Relaxed crystal structures

Rb4SnO4 (P-1), relaxed in PBE:
{"group": "P-1", "cell": {"a": 6.901, "b": 6.907, "c": 10.278, "alpha": 71.76, "beta": 79.73, "gamma": 66.63}, "sites": [["Rb", "2i", 0.2232, 0.46, 0.1169], ["Rb", "2i", 0.2431, 0.2646, 0.5252], ["Rb", "2i", 0.2543, 0.9046, 0.3357], ["Rb", "2i", 0.272, 0.0129, 0.9388], ["Sn", "2i", 0.273, 0.6562, 0.7471], ["O", "2i", 0.0389, 0.7967, 0.874], ["O", "2i", 0.1302, 0.6602, 0.5935], ["O", "2i", 0.4504, 0.3535, 0.8497], ["O", "2i", 0.4553, 0.8377, 0.6903]]}

Na4SnO4 (P-1), relaxed in PBE:
{"group": "P-1", "cell": {"a": 5.962, "b": 5.95, "c": 8.961, "alpha": 71.11, "beta": 82.43, "gamma": 68.57}, "sites": [["Na", "2i", 0.2493, 0.4355, 0.0949], ["Na", "2i", 0.2432, 0.2556, 0.5071], ["Na", "2i", 0.2804, 0.8868, 0.3053], ["Na", "2i", 0.2637, 0.0184, 0.9355], ["Sn", "2i", 0.2782, 0.6591, 0.7345], ["O", "2i", 0.0151, 0.7993, 0.8782], ["O", "2i", 0.1599, 0.6493, 0.5428], ["O", "2i", 0.4766, 0.321, 0.8707], ["O", "2i", 0.483, 0.8728, 0.6952]]}

Rb4SnO3 (P-1), relaxed in PBE:
{"group": "P-1", "cell": {"a": 7.306, "b": 7.292, "c": 9.926, "alpha": 72.95, "beta": 83.4, "gamma": 60.24}, "sites": [["Rb", "2i", 0.206, 0.4085, 0.1499], ["Rb", "2i", 0.2832, 0.2616, 0.5277], ["Rb", "2i", 0.1655, 0.8941, 0.3732], ["Rb", "2i", 0.2508, -0.0171, 0.9335], ["Sn", "2i", 0.2762, 0.6, 0.7669], ["O", "2i", 0.0521, 0.7652, 0.9008], ["O", "2i", 0.065, 0.6521, 0.6198], ["O", "2i", 0.3677, 0.8326, 0.6726]]}
